Relaxed structures: InSnTe

Sheets with different numbers of (0001) layers were taken from layered InSnTe, stacked as in the bulk. Indices refer to the conventional cell of the ordered crystal (R-3m). Each sheet stands free in vacuum, and its atoms and in-plane lattice relaxed.

A sheet of InSnTe (R-3m), 1 layer, relaxed in r2SCAN+D3(BJ) (VASP):
6
Lattice="4.4508 0 0 -2.2254 3.8545 0 0 0 22.2944" pbc="T T F"
Te 0 0 6.537
In 0 2.57 7.838
Sn 0 2.57 10.632
Sn 2.225 1.285 11.662
In 2.225 1.285 14.456
Te 0 0 15.758

A sheet of InSnTe (R-3m), 1 layer, relaxed in rev-vdW-DF2 (Quantum ESPRESSO):
6
Lattice="4.4877 0 0 -2.2439 3.8865 0 0 0 22.2944" pbc="T T F"
Te 0 0 6.494
In 0 2.591 7.806
Sn 0 2.591 10.627
Sn 2.244 1.295 11.667
In 2.244 1.295 14.489
Te 0 0 15.8

A sheet of InSnTe (R-3m), 2 layers, relaxed in r2SCAN+D3(BJ) (VASP):
12
Lattice="4.453 0 0 -2.2265 3.8564 0 0 0 34.8051" pbc="T T F"
Te 0 0 6.508
In 0 2.571 7.807
Sn 0 2.571 10.601
Sn 2.226 1.285 11.629
In 2.226 1.285 14.422
Te 0 0 15.719
Te 2.226 1.285 19.086
In 0 0 20.383
Sn 0 0 23.176
Sn 0 2.571 24.204
In 0 2.571 26.998
Te 2.226 1.285 28.297

A sheet of InSnTe (R-3m), 2 layers, relaxed in rev-vdW-DF2 (Quantum ESPRESSO):
12
Lattice="4.494 0 0 -2.247 3.8919 0 0 0 34.8051" pbc="T T F"
Te 0 0 6.476
In 0 2.595 7.781
Sn 0 2.595 10.605
Sn 2.247 1.297 11.645
In 2.247 1.297 14.468
Te 0 0 15.778
Te 2.247 1.297 19.027
In 0 0 20.337
Sn 0 0 23.16
Sn 0 2.595 24.2
In 0 2.595 27.024
Te 2.247 1.297 28.329
